Relaxed structures: Cu(111) on Al2O3(11−20) (corundum structure)

The metal film is strained to fit the substrate, and the learned potential PET-MAD placed it. DFT then relaxed the substrate's upper half and the film's two nearest planes, with the rest of the film rigid.

The substrate's slab alone (48 Al and 72 O atoms), relaxed in r2SCAN+rVV10:
120
Lattice="-7.5065 -5.094 0 5.9446 -10.1879 0 0 0 27.8979" pbc="T T F"
O -2.789 -10.191 5.5
O 4.197 -10.191 5.5
O -2.269 -5.097 5.5
O -0.531 -11.997 5.753
O -5.044 -8.379 5.753
O 1.941 -8.379 5.753
O -0.011 -6.903 5.753
O -4.524 -3.285 5.753
O 0.51 -1.809 5.753
Al -2.144 -11.52 6.388
Al -3.434 -8.861 6.387
Al 3.552 -8.861 6.387
Al -1.623 -6.426 6.388
Al -2.913 -3.767 6.387
Al -1.103 -1.332 6.388
Al -0.317 -13.676 6.475
Al 1.206 -11.796 6.476
Al 0.204 -8.582 6.475
Al -5.259 -6.702 6.476
Al 1.727 -6.702 6.476
Al 0.724 -3.488 6.475
O -2.079 -13.505 7.043
O 2.967 -11.966 7.046
O -1.559 -8.411 7.043
O -3.499 -6.872 7.046
O 3.487 -6.872 7.046
O -1.038 -3.317 7.043
O 0.705 -10.188 7.277
O -5.76 -5.094 7.277
O 1.225 -5.094 7.277
O 0.444 -12.735 7.971
O 0.965 -7.641 7.971
O 1.485 -2.547 7.971
O -1.791 -10.949 8.097
O -3.785 -9.427 8.097
O 3.201 -9.427 8.097
O -1.271 -5.855 8.097
O -3.264 -4.333 8.097
O -0.75 -0.761 8.097
Al -3.596 -11.252 8.76
Al 3.39 -11.252 8.76
Al -0.129 -11.209 8.82
Al 1.539 -9.167 8.821
Al -1.98 -9.124 8.76
Al 5.006 -9.124 8.76
Al -3.076 -6.158 8.76
Al -6.594 -6.115 8.82
Al 0.392 -6.115 8.82
Al -4.927 -4.073 8.821
Al 2.059 -4.073 8.821
Al -1.46 -4.03 8.76
O -0.806 -14.501 9.521
O 1.696 -10.968 9.521
O -0.285 -9.407 9.521
O -4.769 -5.874 9.521
O 2.216 -5.874 9.521
O 0.235 -4.314 9.521
O -2.527 -7.641 9.713
O 4.459 -7.641 9.713
O -2.007 -2.547 9.713
O -2.788 -10.188 10.282
O 4.198 -10.188 10.282
O -2.267 -5.094 10.282
O -0.545 -11.948 10.479
O -5.031 -8.428 10.479
O 1.955 -8.428 10.479
O -0.025 -6.854 10.479
O -4.51 -3.334 10.479
O 0.496 -1.76 10.479
Al -0.389 -13.758 11.158
Al -2.242 -11.671 11.224
Al 1.279 -11.712 11.157
Al -3.334 -8.706 11.224
Al 0.131 -8.664 11.158
Al 3.651 -8.706 11.224
Al -5.187 -6.618 11.157
Al -1.721 -6.577 11.224
Al 1.799 -6.618 11.157
Al -2.814 -3.612 11.224
Al 0.652 -3.57 11.158
Al -1.201 -1.483 11.224
O -2.053 -13.497 11.88
O 2.942 -11.973 11.88
O -1.532 -8.403 11.88
O -3.523 -6.88 11.88
O 3.463 -6.879 11.88
O -1.011 -3.309 11.88
O 0.705 -10.188 12.009
O -5.76 -5.094 12.009
O 1.226 -5.094 12.009
O 0.445 -12.736 12.713
O 0.965 -7.641 12.713
O 1.486 -2.548 12.713
O -1.819 -10.958 12.94
O -3.757 -9.419 12.938
O 3.229 -9.419 12.938
O -1.298 -5.864 12.94
O -3.236 -4.325 12.938
O -0.778 -0.77 12.94
Al -0.057 -11.13 13.507
Al 1.467 -9.247 13.506
Al -6.522 -6.036 13.507
Al 0.464 -6.036 13.507
Al -4.998 -4.153 13.506
Al 1.988 -4.153 13.506
Al -3.692 -11.405 13.595
Al 3.294 -11.405 13.595
Al -1.883 -8.974 13.594
Al 5.103 -8.974 13.594
Al -3.172 -6.311 13.595
Al -1.362 -3.88 13.594
O -0.793 -14.547 14.23
O 1.683 -10.924 14.23
O -0.272 -9.453 14.23
O -4.782 -5.83 14.23
O 2.204 -5.83 14.23
O 0.249 -4.359 14.23
O -2.528 -7.643 14.48
O 4.458 -7.642 14.48
O -2.007 -2.549 14.48

The strained film alone (76 Cu atoms), relaxed in r2SCAN+rVV10:
76
Lattice="-7.5065 -5.094 0 5.9446 -10.1879 0 0 0 27.8979" pbc="T T F"
Cu -1.55 -14.655 16.671
Cu 0.112 -12.779 16.671
Cu -2.407 -12.242 16.671
Cu 1.775 -10.902 16.671
Cu -0.744 -10.366 16.671
Cu -3.263 -9.829 16.671
Cu 3.437 -9.025 16.671
Cu 0.918 -8.489 16.671
Cu -1.601 -7.953 16.671
Cu -4.12 -7.416 16.671
Cu 2.581 -6.612 16.671
Cu 0.062 -6.076 16.671
Cu -2.457 -5.54 16.671
Cu -4.976 -5.004 16.671
Cu 1.724 -4.199 16.671
Cu -0.795 -3.663 16.671
Cu -3.314 -3.127 16.671
Cu 0.868 -1.786 16.671
Cu -1.651 -1.25 16.671
Cu -1.296 -13.206 18.692
Cu 2.885 -11.866 18.692
Cu 0.367 -11.33 18.692
Cu -2.152 -10.793 18.692
Cu 4.548 -9.989 18.692
Cu 2.029 -9.453 18.692
Cu -0.49 -8.917 18.692
Cu -3.009 -8.38 18.692
Cu -5.528 -7.844 18.692
Cu 3.692 -7.576 18.692
Cu 1.173 -7.04 18.692
Cu -1.346 -6.504 18.692
Cu -3.865 -5.967 18.692
Cu -6.384 -5.431 18.692
Cu 2.835 -5.163 18.692
Cu 0.316 -4.627 18.692
Cu -2.203 -4.091 18.692
Cu -4.722 -3.555 18.692
Cu -0.54 -2.214 18.692
Cu -0.185 -14.172 20.726
Cu 1.478 -12.296 20.726
Cu -1.041 -11.759 20.726
Cu -3.56 -11.223 20.726
Cu 3.14 -10.419 20.726
Cu 0.622 -9.883 20.726
Cu -1.897 -9.346 20.726
Cu -4.416 -8.81 20.726
Cu 4.803 -8.542 20.726
Cu 2.284 -8.006 20.726
Cu -0.235 -7.47 20.726
Cu -2.754 -6.934 20.726
Cu -5.273 -6.397 20.726
Cu 1.428 -5.593 20.726
Cu -1.091 -5.057 20.726
Cu -3.61 -4.521 20.726
Cu 0.571 -3.18 20.726
Cu -1.948 -2.644 20.726
Cu -0.285 -0.767 20.726
Cu -1.578 -14.619 22.782
Cu 0.084 -12.742 22.782
Cu -2.435 -12.206 22.782
Cu 1.747 -10.866 22.782
Cu -0.772 -10.33 22.782
Cu -3.291 -9.793 22.782
Cu 3.409 -8.989 22.782
Cu 0.89 -8.453 22.782
Cu -1.629 -7.917 22.782
Cu -4.148 -7.38 22.782
Cu 2.553 -6.576 22.782
Cu 0.034 -6.04 22.782
Cu -2.485 -5.504 22.782
Cu -5.004 -4.967 22.782
Cu 1.696 -4.163 22.782
Cu -0.823 -3.627 22.782
Cu -3.342 -3.091 22.782
Cu 0.84 -1.75 22.782
Cu -1.679 -1.214 22.782
